Relaxed point defects in Sn3GeO8 (Immm)

Each is one defect in a periodic cell, named by the atoms that it adds and removes. Nearby atoms may have rearranged, and its site needn't be the most stable one. Unless it was free, the lattice is the bulk crystal's, which may come from another functional.

One O vacancy (Ge8O63Sn24, charge +1, atomic moments summing to 0.7 μB), loosely relaxed in r2SCAN:
95
Lattice="6.2385 6.609 -6.627 6.2385 6.609 6.627 6.2385 -6.609 -6.627" pbc="T T T"
O 12.469 1.345 -9.986
Sn 10.898 0 -9.944
Sn 9.357 3.307 -9.937
O 11.028 3.304 -8.694
O 13.932 3.273 -8.7
O 7.911 -0.001 -7.886
O 10.822 -0.001 -7.871
O 6.255 -4.612 -6.576
Sn 7.8 -3.29 -6.627
O 9.369 -1.968 -6.635
Ge 9.357 0 -6.638
Sn 12.465 0 -6.588
O 9.368 1.968 -6.637
O 12.481 1.996 -6.621
Sn 7.799 3.291 -6.627
Sn 10.933 3.307 -6.624
Sn 14.039 3.297 -6.624
O 6.255 4.613 -6.574
O 12.49 4.608 -6.633
O 15.598 4.644 -6.632
O 9.356 4.679 -6.594
Sn 18.67 6.609 -6.62
O 7.901 0.001 -5.404
O 10.801 0.002 -5.375
O 10.844 6.611 -5.422
O 14.155 6.61 -5.384
O 17.018 6.611 -5.382
O 4.779 -3.283 -4.557
O 7.692 -3.279 -4.564
O 4.779 3.281 -4.556
O 7.692 3.278 -4.564
O 11.026 3.299 -4.555
O 13.93 3.292 -4.553
Sn 4.689 0 -3.365
O 6.23 5.264 -3.361
O 9.317 5.321 -3.436
O 9.316 7.898 -3.434
Ge 6.24 -3.283 -3.321
Sn 9.354 -3.304 -3.319
O 3.124 -1.295 -3.268
O 6.249 -1.34 -3.321
O 9.362 -1.305 -3.313
Sn 7.812 0 -3.336
Sn 10.91 0 -3.315
O 3.123 1.296 -3.266
O 6.249 1.34 -3.319
O 9.361 1.306 -3.311
O 12.478 1.339 -3.276
Sn 3.119 3.303 -3.31
Ge 6.24 3.283 -3.321
Sn 9.354 3.305 -3.319
Ge 12.477 3.31 -3.311
O 12.467 5.268 -3.323
O 15.588 5.302 -3.316
Sn 10.9 6.61 -3.348
Sn 14.034 6.609 -3.32
O 15.588 7.917 -3.313
O 12.468 7.951 -3.322
Ge 12.477 9.909 -3.311
Sn 7.767 6.609 -3.22
O 4.79 3.308 -2.066
O 7.694 3.339 -2.073
O 11.015 3.321 -2.067
O 13.929 3.302 -2.062
O 11.015 9.898 -2.067
O 13.929 9.919 -2.062
O 4.651 -0.001 -1.3
O 7.925 -0.001 -1.257
O 10.784 6.609 -1.277
O 1.68 -0.001 -1.155
O 10.814 0 -1.243
O 7.896 6.608 -1.213
Ge 3.256 0 -0.128
Sn 6.29 0 -0.01
Ge 9.351 0 -0.004
O 3.118 1.931 0.031
O 6.252 2.001 -0.009
O 9.359 1.965 -0.007
Sn 4.695 3.302 0.004
Sn 7.8 3.313 0.003
Sn 10.919 3.309 0.005
O 6.243 4.614 0.009
O 12.473 4.611 -0.014
O 9.358 4.659 0.003
Ge 9.36 6.609 0.012
Sn 12.477 6.609 -0.042
O 9.358 8.56 0.002
O 12.473 8.607 -0.017
Sn 10.919 9.909 0.005
O 10.818 6.61 1.22
O 7.909 6.61 1.262
O 4.788 3.309 2.072
O 7.691 3.316 2.074
Sn 7.803 6.609 3.323
O 6.24 5.271 3.35

One Ge vacancy (Ge7O64Sn24, charge -4), loosely relaxed in r2SCAN:
95
Lattice="6.2385 6.609 -6.627 6.2385 6.609 6.627 6.2385 -6.609 -6.627" pbc="T T T"
Sn 12.478 0.019 -13.23
O 9.376 -1.302 -9.941
Sn 10.937 0.032 -9.941
O 12.478 1.221 -9.944
O 10.79 3.299 -8.547
O 14.165 3.304 -8.549
O 7.891 0.021 -7.877
O 10.801 0.034 -7.859
O 9.393 -1.933 -6.748
Sn 12.477 0.018 -6.65
Sn 7.811 -3.304 -6.621
Sn 6.239 -0.018 -6.604
Ge 9.358 0 -6.627
O 6.239 1.995 -6.611
Sn 7.801 3.305 -6.643
Sn 10.905 3.304 -6.634
Sn 14.049 3.305 -6.635
O 6.239 4.616 -6.61
O 9.324 1.934 -6.505
O 12.477 2.002 -6.529
O 12.477 4.606 -6.531
O 9.325 4.675 -6.509
O 15.63 4.675 -6.509
O 7.915 -0.033 -5.396
O 10.826 -0.021 -5.377
O 7.916 6.642 -5.396
O 10.826 6.631 -5.378
O 14.129 6.63 -5.378
O 17.039 6.641 -5.396
O 4.552 -3.303 -4.706
O 7.927 -3.302 -4.707
O 4.778 3.304 -4.571
O 7.7 3.306 -4.571
O 11.016 3.305 -4.547
O 13.939 3.306 -4.547
Sn 3.2 -3.304 -3.313
Sn 9.278 -3.304 -3.314
O 9.384 -1.278 -3.313
O 6.239 -1.22 -3.31
Sn 4.699 -0.03 -3.314
Sn 7.779 -0.03 -3.314
Sn 10.909 0.003 -3.314
O 3.137 1.303 -3.314
O 9.341 1.303 -3.314
O 12.478 1.348 -3.314
O 6.24 1.42 -3.315
Sn 3.138 3.305 -3.314
Ge 6.239 3.305 -3.314
Sn 9.34 3.305 -3.314
Ge 12.477 3.305 -3.314
O 6.239 5.19 -3.313
O 9.341 5.307 -3.314
O 12.477 5.262 -3.314
Sn 7.78 6.64 -3.314
Sn 10.909 6.608 -3.314
Sn 14.046 6.607 -3.314
O 9.384 7.888 -3.314
O 12.478 7.94 -3.313
O 15.57 7.887 -3.316
O 4.778 3.304 -2.057
O 7.7 3.306 -2.057
O 11.016 3.304 -2.08
O 13.939 3.306 -2.08
O 11.037 9.914 -2.074
O 13.918 9.915 -2.074
O 10.825 6.63 -1.25
O 1.652 -0.021 -1.25
O 4.562 -0.032 -1.232
O 7.915 -0.032 -1.232
O 10.826 -0.02 -1.25
O 7.915 6.641 -1.232
O 3.153 1.934 -0.12
O 9.325 1.934 -0.119
O 12.478 2.003 -0.097
O 12.478 4.607 -0.098
O 9.325 4.675 -0.12
Ge 3.12 0.001 -0.001
Sn 6.239 -0.018 -0.024
Ge 9.358 0 0
O 6.24 1.994 -0.018
Sn 4.676 3.305 0.016
Sn 7.802 3.305 0.016
Sn 10.906 3.305 0.007
O 6.239 4.615 -0.017
Ge 9.358 6.609 0
Sn 10.914 9.914 -0.017
O 9.392 8.543 0.119
O 7.891 6.588 1.25
O 10.802 6.578 1.231
O 4.798 3.304 2.073
O 7.68 3.305 2.074
Ge 6.239 3.305 3.313
O 6.239 5.279 3.313
O 9.333 5.332 3.314
Sn 7.808 6.611 3.313

One Ge vacancy (Ge7O64Sn24, charge -3, atomic moments summing to 0.8 μB), loosely relaxed in r2SCAN:
95
Lattice="6.2385 6.609 -6.627 6.2385 6.609 6.627 6.2385 -6.609 -6.627" pbc="T T T"
O 9.371 -1.303 -9.941
Sn 10.931 0.017 -9.941
O 12.478 1.236 -9.941
O 10.815 3.301 -8.564
O 14.137 3.306 -8.567
O 7.896 0.02 -7.877
O 10.805 0.027 -7.86
O 9.385 -1.94 -6.722
Sn 6.239 -6.595 -6.614
Sn 7.808 -3.304 -6.64
Sn 6.239 -0.013 -6.615
Ge 9.358 0 -6.627
Sn 12.477 0.014 -6.64
O 6.239 1.995 -6.614
Sn 7.797 3.305 -6.636
Sn 10.909 3.305 -6.615
Sn 14.046 3.304 -6.615
O 6.239 4.615 -6.614
O 12.477 4.607 -6.551
O 9.331 1.94 -6.531
O 12.477 2.002 -6.55
O 9.332 4.669 -6.532
O 15.622 4.669 -6.533
O 7.911 -0.026 -5.394
O 10.821 -0.019 -5.378
O 7.912 6.636 -5.395
O 10.821 6.629 -5.378
O 14.134 6.629 -5.378
O 17.043 6.636 -5.395
O 4.577 -3.306 -4.689
O 7.901 -3.302 -4.69
O 4.779 3.305 -4.568
O 7.699 3.305 -4.568
O 11.016 3.305 -4.545
O 13.938 3.305 -4.545
Sn 3.168 -3.304 -3.314
Sn 9.31 -3.304 -3.314
O 9.375 -1.286 -3.314
O 6.239 -1.235 -3.312
Sn 4.692 -0.015 -3.314
Sn 7.786 -0.016 -3.314
Sn 10.909 0.003 -3.314
O 3.132 1.304 -3.314
O 9.345 1.303 -3.313
O 12.478 1.345 -3.314
O 6.239 1.41 -3.315
Sn 3.135 3.305 -3.314
Ge 6.239 3.305 -3.314
Sn 9.343 3.305 -3.314
Ge 12.477 3.305 -3.314
O 6.239 5.2 -3.313
O 9.346 5.306 -3.314
O 12.477 5.264 -3.313
Sn 7.786 6.625 -3.314
Sn 10.909 6.607 -3.314
Sn 14.046 6.606 -3.314
O 9.375 7.896 -3.314
O 12.478 7.943 -3.313
O 15.58 7.895 -3.314
O 4.779 3.305 -2.06
O 7.699 3.305 -2.06
O 11.017 3.305 -2.082
O 13.939 3.305 -2.083
O 11.037 9.914 -2.069
O 13.918 9.915 -2.069
O 10.82 6.629 -1.25
O 1.657 -0.019 -1.25
O 4.566 -0.026 -1.233
O 7.912 -0.026 -1.233
O 10.821 -0.019 -1.25
O 7.911 6.637 -1.233
O 3.147 1.941 -0.096
O 9.332 1.94 -0.095
O 12.478 2.003 -0.077
O 12.478 4.607 -0.077
O 9.332 4.669 -0.097
Ge 3.12 0 0
Sn 6.239 -0.013 -0.013
Ge 9.358 0 0
O 6.24 1.995 -0.014
Sn 4.682 3.305 0.008
Sn 7.798 3.305 0.008
Sn 10.909 3.305 -0.011
O 6.24 4.615 -0.014
Ge 9.358 6.609 0
Sn 10.919 9.914 -0.009
O 9.385 8.549 0.096
O 7.896 6.589 1.249
O 10.805 6.582 1.232
O 4.798 3.304 2.068
O 7.679 3.305 2.069
Ge 6.239 3.305 3.313
O 6.239 5.276 3.313
O 9.342 5.323 3.314
Sn 7.808 6.612 3.313

One Sn vacancy (Ge8O64Sn23, charge -4), loosely relaxed in r2SCAN:
95
Lattice="6.2385 6.609 -6.627 6.2385 6.609 6.627 6.2385 -6.609 -6.627" pbc="T T T"
O 9.356 -1.294 -9.94
Sn 10.908 -0.005 -9.946
O 12.468 1.31 -9.917
Sn 9.288 -3.304 -9.849
O 11.034 3.307 -8.698
O 13.942 3.308 -8.65
O 7.919 0.096 -7.884
O 10.846 0.071 -7.894
O 6.239 -1.931 -6.617
O 9.429 -1.853 -6.621
Ge 9.374 -0.06 -6.627
Sn 6.258 -0.022 -6.629
O 9.372 1.973 -6.631
O 12.487 1.993 -6.632
Sn 7.802 3.304 -6.629
Sn 10.934 3.304 -6.628
Sn 14.046 3.304 -6.63
O 9.372 4.635 -6.626
O 12.487 4.616 -6.628
O 15.595 4.66 -6.625
O 7.919 0.104 -5.373
O 10.847 0.079 -5.362
O 7.92 6.511 -5.372
O 10.847 6.535 -5.362
O 14.142 6.623 -5.379
O 17.035 6.56 -5.373
O 7.689 3.303 -4.555
O 11.035 3.303 -4.558
O 13.941 3.302 -4.61
O 4.776 -3.309 -4.538
O 7.628 -3.308 -4.508
O 4.746 3.303 -4.548
Sn 9.288 -3.305 -3.414
Ge 6.263 -3.304 -3.343
O 6.229 -1.31 -3.294
O 9.355 -1.294 -3.325
Sn 4.668 0.005 -3.32
Sn 7.801 0 -3.334
Sn 10.908 -0.005 -3.309
O 3.116 1.294 -3.307
O 9.354 1.31 -3.286
O 12.468 1.311 -3.333
O 6.235 1.357 -3.31
Ge 6.212 3.305 -3.318
Sn 9.366 3.305 -3.306
Ge 12.503 3.305 -3.284
O 6.235 5.252 -3.313
O 9.353 5.3 -3.291
O 12.468 5.298 -3.338
Sn 7.8 6.61 -3.334
Sn 10.908 6.614 -3.31
Sn 14.038 6.607 -3.296
O 9.356 7.903 -3.32
O 15.591 7.918 -3.338
O 12.474 7.966 -3.317
Ge 12.45 9.913 -3.312
O 4.778 3.306 -2.078
O 7.685 3.306 -2.076
O 11.016 3.31 -2.091
O 13.871 3.309 -2.123
O 10.984 9.915 -2.084
O 13.928 9.915 -2.075
O 1.682 -0.103 -1.257
O 4.608 -0.076 -1.268
O 10.794 -0.057 -1.256
O 7.903 0.01 -1.252
O 7.903 6.595 -1.251
O 10.795 6.66 -1.257
Sn 0.02 0.021 -0.001
Sn 6.238 0.016 -0.001
Ge 9.368 0.027 -0.001
Ge 3.136 0.06 -0.001
O 3.19 1.853 -0.001
O 12.477 1.931 -0.015
O 6.219 2.017 -0.004
O 9.381 1.969 -0.003
Sn 4.533 3.305 -0.003
Sn 7.802 3.304 -0.002
Sn 11.11 3.305 -0.001
O 6.219 4.592 -0.001
O 9.381 4.641 0
Sn 6.238 6.593 -0.001
Ge 9.368 6.582 -0.001
O 9.357 8.558 -0.003
O 12.471 8.612 -0.004
Sn 10.907 9.913 -0.004
O 12.471 11.214 0
O 7.903 6.598 1.249
O 10.795 6.666 1.254
O 4.78 3.302 2.072
O 7.684 3.303 2.073
Sn 9.366 3.304 3.303
O 6.235 5.252 3.308
O 9.354 5.299 3.284
Sn 7.8 6.61 3.332

One Sn vacancy (Ge8O64Sn23, charge -3, atomic moments summing to 0.8 μB), loosely relaxed in r2SCAN:
95
Lattice="6.2385 6.609 -6.627 6.2385 6.609 6.627 6.2385 -6.609 -6.627" pbc="T T T"
Sn 9.3 -3.305 -9.852
Sn 10.91 -0.006 -9.943
O 12.474 1.319 -9.925
O 11.028 3.306 -8.699
O 13.941 3.307 -8.665
O 7.915 0.089 -7.885
O 10.844 0.067 -7.893
O 6.272 -4.654 -6.631
O 6.271 -1.954 -6.621
O 9.412 -1.855 -6.626
Sn 6.263 -0.013 -6.629
Ge 9.373 -0.05 -6.628
O 9.372 1.972 -6.631
O 12.491 1.995 -6.631
Sn 7.802 3.304 -6.629
Sn 10.935 3.305 -6.628
Sn 14.047 3.305 -6.629
O 9.372 4.636 -6.627
O 12.491 4.614 -6.627
O 15.597 4.661 -6.626
O 7.916 0.095 -5.372
O 10.845 0.074 -5.365
O 7.916 6.519 -5.372
O 10.845 6.539 -5.365
O 14.146 6.625 -5.38
O 17.046 6.58 -5.376
O 7.687 3.303 -4.555
O 11.028 3.303 -4.557
O 13.941 3.302 -4.593
O 4.779 -3.308 -4.547
O 7.614 -3.307 -4.536
O 4.747 3.303 -4.548
Sn 9.299 -3.305 -3.407
Ge 6.249 -3.304 -3.328
O 6.235 -1.319 -3.302
O 9.35 -1.296 -3.327
Sn 4.671 0.006 -3.317
Sn 7.799 0.008 -3.329
Sn 10.909 -0.006 -3.314
O 3.111 1.296 -3.305
O 9.359 1.309 -3.286
O 12.474 1.319 -3.325
O 6.233 1.355 -3.31
Ge 6.213 3.304 -3.317
Sn 9.359 3.305 -3.305
Ge 12.488 3.304 -3.301
O 6.233 5.253 -3.313
O 9.358 5.3 -3.291
O 12.474 5.29 -3.33
O 15.588 5.313 -3.31
Sn 7.799 6.602 -3.329
Sn 10.91 6.615 -3.314
Sn 14.037 6.617 -3.301
O 9.35 7.905 -3.322
O 15.597 7.918 -3.338
O 12.471 7.965 -3.317
O 4.776 3.306 -2.074
O 7.684 3.306 -2.074
O 11.019 3.307 -2.082
O 13.856 3.306 -2.096
O 10.985 9.915 -2.084
O 13.926 9.915 -2.075
O 1.678 -0.094 -1.258
O 4.606 -0.072 -1.266
O 7.907 0.012 -1.25
O 10.806 -0.036 -1.254
O 7.906 6.593 -1.25
O 10.806 6.641 -1.254
Sn 0.025 0.013 -0.002
Ge 3.135 0.05 -0.002
Sn 6.24 0.016 -0.002
Ge 9.369 0.028 -0.002
O 3.174 1.855 -0.003
O 6.213 2.017 -0.003
O 9.384 1.972 -0.003
Sn 4.533 3.305 -0.001
Sn 7.793 3.305 -0.002
Sn 11.083 3.306 -0.001
O 6.213 4.592 0
O 9.384 4.637 0
Sn 6.24 6.593 -0.002
Ge 9.368 6.581 -0.002
O 9.358 8.557 -0.003
O 12.47 8.614 -0.004
Sn 10.909 9.913 -0.003
O 12.47 11.213 0
O 7.907 6.596 1.247
O 10.806 6.645 1.251
O 4.776 3.303 2.071
O 7.683 3.303 2.071
Ge 6.212 3.304 3.314
Sn 9.359 3.304 3.303
O 6.232 5.253 3.307
O 9.359 5.299 3.284
Sn 7.799 6.601 3.326

One interstitial O atom (Ge8O65Sn24, charge -2), loosely relaxed in r2SCAN:
97
Lattice="6.2385 6.609 -6.627 6.2385 6.609 6.627 6.2385 -6.609 -6.627" pbc="T T T"
Sn 9.359 -3.261 -9.906
Sn 10.918 0.026 -9.944
O 9.362 1.344 -9.934
O 12.477 1.377 -9.939
O 11.017 3.276 -8.656
O 13.939 3.276 -8.656
O 7.892 0.017 -7.868
O 10.835 0.026 -7.877
O 9.396 -2 -6.714
Ge 9.391 -0.025 -6.669
Sn 6.239 -6.593 -6.625
O 6.239 -4.585 -6.602
Sn 7.796 -3.269 -6.599
O 6.239 -1.975 -6.617
Sn 12.477 0.003 -6.6
O 9.364 1.968 -6.605
O 12.478 2.013 -6.595
Sn 7.783 3.29 -6.587
Sn 10.919 3.322 -6.597
Sn 14.037 3.322 -6.597
O 6.239 4.62 -6.555
O 9.335 4.642 -6.554
O 12.478 4.621 -6.601
O 15.621 4.641 -6.552
Ge 9.365 6.612 -6.603
Ge 15.59 6.611 -6.603
Sn 6.238 0.035 -6.452
O 8.132 -0.229 -5.425
O 10.846 -0.002 -5.372
O 7.9 6.631 -5.374
O 10.829 6.623 -5.368
O 14.127 6.623 -5.367
O 17.055 6.632 -5.373
O 6.236 0.828 -4.599
O 4.784 -3.276 -4.531
O 7.692 -3.275 -4.531
O 4.814 3.245 -4.495
O 7.665 3.245 -4.496
O 11.023 3.317 -4.531
O 13.931 3.318 -4.531
Sn 4.748 0.102 -3.368
Sn 7.727 0.106 -3.367
Ge 6.239 -3.262 -3.27
Sn 3.128 -3.25 -3.278
Sn 9.349 -3.25 -3.279
Sn 10.887 0.013 -3.304
O 3.132 1.346 -3.293
O 9.346 1.347 -3.29
O 12.477 1.355 -3.291
Sn 9.358 3.349 -3.278
Ge 12.478 3.324 -3.29
O 6.239 5.296 -3.32
O 9.365 5.345 -3.334
O 12.477 5.29 -3.309
O 15.59 5.345 -3.334
Sn 7.798 6.635 -3.317
Sn 10.922 6.654 -3.293
Sn 14.032 6.653 -3.293
O 9.354 7.954 -3.307
O 12.477 8.01 -3.314
O 6.239 -1.37 -3.165
O 3.158 -1.255 -3.24
O 9.317 -1.254 -3.243
Ge 6.24 3.248 -3.178
O 6.244 1.472 -2.461
O 11.032 3.322 -2.047
O 13.924 3.322 -2.048
O 4.74 3.47 -2.014
O 7.739 3.476 -2.014
O 11.009 9.98 -2.044
O 13.945 9.981 -2.045
O 7.88 6.636 -1.251
O 7.958 -0.052 -1.222
O 1.659 0.01 -1.227
O 4.52 -0.047 -1.223
O 10.819 0.009 -1.227
O 10.823 6.627 -1.241
O 12.477 8.637 -0.233
Sn 6.239 0.027 -0.084
O 9.32 4.608 -0.091
O 3.11 1.962 0.029
O 9.367 1.961 0.027
Sn 4.688 3.293 0.034
Sn 7.789 3.293 0.034
Sn 10.921 3.34 0.028
O 6.239 4.611 0.028
Ge 9.324 6.583 -0.042
O 9.353 8.575 0.026
Sn 10.933 9.899 0.04
O 6.239 2.012 0.179
O 10.583 6.371 1.201
O 7.869 6.604 1.255
O 4.77 3.366 2.102
O 7.707 3.367 2.103
Ge 6.238 3.346 3.349
O 6.238 5.296 3.345
Sn 7.828 6.622 3.323

One interstitial O atom (Ge8O65Sn24, charge -1, atomic moments summing to 0.9 μB), loosely relaxed in r2SCAN:
97
Lattice="6.2385 6.609 -6.627 6.2385 6.609 6.627 6.2385 -6.609 -6.627" pbc="T T T"
Sn 9.36 -3.27 -9.905
Sn 10.907 0.036 -9.942
O 9.351 1.335 -9.931
O 12.477 1.369 -9.938
Ge 12.477 3.322 -9.896
O 11.012 3.274 -8.659
O 13.943 3.273 -8.659
O 7.889 0.015 -7.863
O 10.827 0.022 -7.875
O 9.386 -1.985 -6.676
Ge 9.379 -0.022 -6.659
Sn 6.239 -6.592 -6.623
O 6.239 -4.585 -6.602
Sn 7.799 -3.274 -6.599
O 6.239 -1.981 -6.609
O 9.352 1.963 -6.599
O 12.478 2.004 -6.596
Sn 7.787 3.306 -6.589
Sn 10.916 3.305 -6.597
Sn 14.04 3.304 -6.597
O 6.239 4.622 -6.572
O 9.348 4.647 -6.575
O 12.478 4.604 -6.598
O 15.608 4.647 -6.575
Ge 9.364 6.615 -6.612
Ge 15.591 6.615 -6.612
Sn 6.238 0.03 -6.477
O 8.062 -0.188 -5.422
O 10.83 0.001 -5.374
O 7.904 6.631 -5.375
O 10.823 6.628 -5.368
O 14.133 6.628 -5.367
O 17.051 6.631 -5.375
O 4.784 -3.28 -4.528
O 7.693 -3.279 -4.528
O 4.811 3.287 -4.502
O 7.667 3.286 -4.502
O 11.019 3.307 -4.531
O 13.935 3.308 -4.531
O 6.234 0.89 -4.436
Sn 3.119 -3.27 -3.282
Sn 9.358 -3.269 -3.282
O 3.129 -1.278 -3.258
O 9.347 -1.277 -3.26
Sn 4.705 0.028 -3.343
Sn 7.772 0.03 -3.343
Sn 10.897 0.02 -3.305
O 3.145 1.332 -3.294
O 9.333 1.333 -3.292
O 12.477 1.357 -3.293
Sn 9.356 3.339 -3.278
Ge 12.477 3.321 -3.292
O 6.239 5.319 -3.327
O 9.366 5.341 -3.333
O 12.477 5.28 -3.317
O 15.589 5.341 -3.332
Sn 7.809 6.645 -3.315
Sn 10.925 6.639 -3.289
Sn 14.029 6.639 -3.288
O 9.365 7.945 -3.305
O 12.477 7.992 -3.313
Ge 12.477 9.945 -3.279
O 6.239 -1.377 -3.169
Ge 6.239 3.384 -3.212
O 6.245 1.553 -2.568
O 11.03 3.318 -2.047
O 13.926 3.319 -2.047
O 4.745 3.495 -2.016
O 7.733 3.499 -2.016
O 11.018 9.959 -2.042
O 13.936 9.959 -2.042
O 1.662 0.011 -1.232
O 4.55 -0.033 -1.23
O 7.929 -0.035 -1.229
O 10.816 0.011 -1.232
O 7.888 6.631 -1.248
O 10.826 6.624 -1.237
O 9.33 4.623 -0.051
O 12.477 8.627 -0.144
Sn 6.239 -0.001 -0.019
O 3.116 1.963 0.017
O 6.239 2.007 0.04
O 9.362 1.962 0.016
Sn 4.683 3.304 0.033
Sn 7.794 3.304 0.033
Sn 10.917 3.335 0.028
O 6.239 4.612 0.046
Sn 6.239 6.61 0.025
Ge 9.337 6.586 -0.032
O 9.365 8.571 0.03
Sn 10.929 9.914 0.038
O 10.653 6.415 1.204
O 7.886 6.609 1.253
O 4.781 3.334 2.097
O 7.696 3.334 2.097
O 6.238 5.293 3.336
Sn 7.818 6.629 3.321

One interstitial Ge atom (Ge9O64Sn24, charge +4), loosely relaxed in r2SCAN:
97
Lattice="6.2385 6.609 -6.627 6.2385 6.609 6.627 6.2385 -6.609 -6.627" pbc="T T T"
Sn 10.904 0.023 -9.96
O 12.458 1.352 -9.912
Ge 12.495 3.245 -9.887
Sn 9.332 3.261 -9.879
Sn 9.289 -3.225 -9.769
O 11.018 3.413 -8.662
O 13.98 3.215 -8.628
O 10.809 0.018 -7.886
O 7.938 0.077 -7.91
O 9.339 -1.949 -6.664
O 15.474 4.731 -6.652
O 6.232 -4.594 -6.574
Sn 7.806 -3.328 -6.564
O 6.249 -2.022 -6.596
Ge 9.382 0.011 -6.631
Sn 12.459 0.01 -6.638
O 9.363 1.969 -6.594
O 12.464 2.009 -6.582
Sn 7.796 3.263 -6.564
Sn 10.917 3.344 -6.579
Sn 14.019 3.284 -6.552
O 12.494 4.62 -6.592
O 6.337 4.656 -6.616
O 9.323 4.657 -6.608
Ge 9.342 6.621 -6.569
Sn 12.489 6.618 -6.564
O 5.996 1.985 -6.361
O 7.883 0.03 -5.422
O 10.812 -0.022 -5.388
O 7.888 6.64 -5.383
O 10.801 6.58 -5.358
O 17.059 6.566 -5.409
O 14.156 6.659 -5.389
Ge 4.676 1.656 -4.953
O 4.762 3.428 -4.569
O 7.678 -3.344 -4.522
O 4.774 -3.249 -4.504
O 7.65 3.286 -4.501
O 11.02 3.338 -4.524
O 13.951 3.286 -4.489
O 6.005 1.28 -3.565
O 3.357 1.333 -3.548
Sn 7.815 0.036 -3.357
Sn 9.342 -3.3 -3.339
O 6.359 -1.413 -3.262
O 9.338 -1.302 -3.317
Sn 10.916 -0.026 -3.333
O 9.369 1.309 -3.331
O 12.47 1.348 -3.32
Sn 9.373 3.305 -3.274
Ge 12.45 3.305 -3.28
O 6.254 5.326 -3.282
O 9.322 5.306 -3.262
O 15.584 5.339 -3.314
Sn 10.906 6.582 -3.319
Sn 14.026 6.643 -3.348
Sn 7.819 6.673 -3.33
O 9.391 7.922 -3.309
O 12.448 7.947 -3.307
O 15.601 7.91 -3.336
Ge 6.293 3.488 -3.2
O 12.492 5.265 -3.248
Sn 4.7 -0.381 -3.066
O 4.806 3.327 -2.068
O 11.024 9.906 -2.124
O 7.688 3.24 -2.031
O 13.894 3.239 -2
O 11.022 3.299 -2.027
O 13.879 9.826 -2.006
O 10.813 -0.09 -1.251
O 1.715 0.099 -1.28
O 7.85 0.103 -1.28
O 7.904 6.685 -1.255
O 4.57 0.021 -1.16
O 10.789 6.599 -1.213
Sn 10.893 10.304 -0.22
Ge 9.3 6.436 -0.086
Sn 12.543 6.544 -0.139
Ge 9.339 0.073 -0.024
Sn 12.5 0.054 -0.037
O 3.147 1.978 0.021
O 6.202 2.005 0.03
O 9.374 1.966 0.003
Sn 4.689 3.346 0.038
Sn 7.775 3.254 0.044
Sn 10.929 3.293 0.046
O 6.273 4.62 -0.022
O 9.34 4.599 -0.002
O 9.59 8.644 0.285
O 7.945 6.641 1.215
O 10.834 6.494 1.287
O 4.788 3.347 2.075
O 7.703 3.286 2.098
Ge 6.249 3.305 3.284
O 6.27 5.268 3.322
O 9.256 5.269 3.33
Sn 7.797 6.662 3.277

One interstitial Ge atom (Ge9O64Sn24, charge +2), loosely relaxed in r2SCAN:
97
Lattice="6.2385 6.609 -6.627 6.2385 6.609 6.627 6.2385 -6.609 -6.627" pbc="T T T"
Sn 10.892 -0.003 -9.958
Sn 9.359 -3.299 -9.926
O 9.359 1.315 -9.934
O 12.421 1.376 -9.878
O 13.936 3.303 -8.728
O 11.015 3.367 -8.711
O 7.896 -0.021 -7.895
O 10.821 -0.023 -7.895
Ge 9.358 -0.001 -6.653
Sn 12.46 0 -6.65
O 9.359 1.895 -6.686
O 12.54 1.974 -6.688
Sn 7.752 3.187 -6.668
Sn 10.965 3.189 -6.667
Sn 14.05 3.327 -6.654
Sn 7.746 -3.19 -6.636
O 9.358 -1.898 -6.618
O 6.251 4.593 -6.635
O 12.467 4.591 -6.636
O 15.598 4.662 -6.644
O 9.358 4.421 -6.503
Ge 9.359 6.025 -5.68
O 7.897 0.021 -5.408
O 10.82 0.02 -5.408
O 14.168 6.616 -5.397
O 17.024 6.616 -5.398
O 7.66 6.592 -5.24
O 11.06 6.587 -5.24
O 7.7 -3.366 -4.59
O 4.778 -3.3 -4.579
O 4.746 3.243 -4.571
O 13.971 3.243 -4.57
O 7.673 3.301 -4.597
O 11.043 3.303 -4.596
O 9.357 5.378 -3.765
Sn 4.759 -0.057 -3.46
O 6.296 -1.375 -3.428
O 9.358 -1.311 -3.368
O 6.266 1.351 -3.398
O 12.45 1.351 -3.4
Sn 9.358 3.302 -3.379
O 9.359 7.877 -3.351
Ge 6.237 -3.304 -3.338
Sn 7.823 0.005 -3.344
Sn 10.893 0.004 -3.344
O 9.359 1.313 -3.345
Ge 6.239 3.305 -3.339
Ge 12.478 3.305 -3.339
O 6.21 5.26 -3.282
O 12.507 5.26 -3.278
O 15.597 5.297 -3.329
Sn 14.063 6.607 -3.331
O 12.533 7.984 -3.251
Sn 7.72 6.666 -3.217
Sn 10.996 6.664 -3.218
O 3.121 1.233 -2.908
O 4.804 3.306 -2.08
O 13.913 3.304 -2.081
O 7.731 3.367 -2.108
O 10.986 3.368 -2.109
O 11.02 9.913 -2.101
O 13.94 9.975 -2.085
O 1.416 0.023 -1.438
O 4.821 0.02 -1.438
O 7.928 -0.006 -1.278
O 10.787 -0.007 -1.278
O 7.927 6.539 -1.244
O 10.789 6.539 -1.245
Ge 3.119 0.586 -1.004
O 3.12 2.189 -0.173
O 9.359 8.57 -0.075
O 12.415 8.583 -0.061
Sn 6.31 -0.002 -0.023
Ge 9.357 0 -0.027
Sn 12.407 -0.001 -0.024
O 9.358 1.947 -0.034
O 6.23 2.014 -0.039
O 12.485 2.015 -0.039
Sn 7.81 3.282 -0.027
Sn 10.905 3.284 -0.027
Sn 4.732 3.42 -0.009
O 6.302 4.636 0.012
O 12.415 4.636 0.011
O 9.357 4.65 0.023
Ge 9.359 6.611 -0.024
Sn 12.495 6.609 -0.025
Sn 10.907 9.937 -0.028
O 7.927 6.682 1.196
O 10.791 6.681 1.196
O 4.777 3.244 2.037
O 7.699 3.308 2.048
O 6.183 5.235 3.199
Sn 7.719 6.553 3.167
Sn 3.12 3.297 3.29
Ge 6.241 3.305 3.288
Sn 9.358 3.316 3.292
O 9.358 5.345 3.304
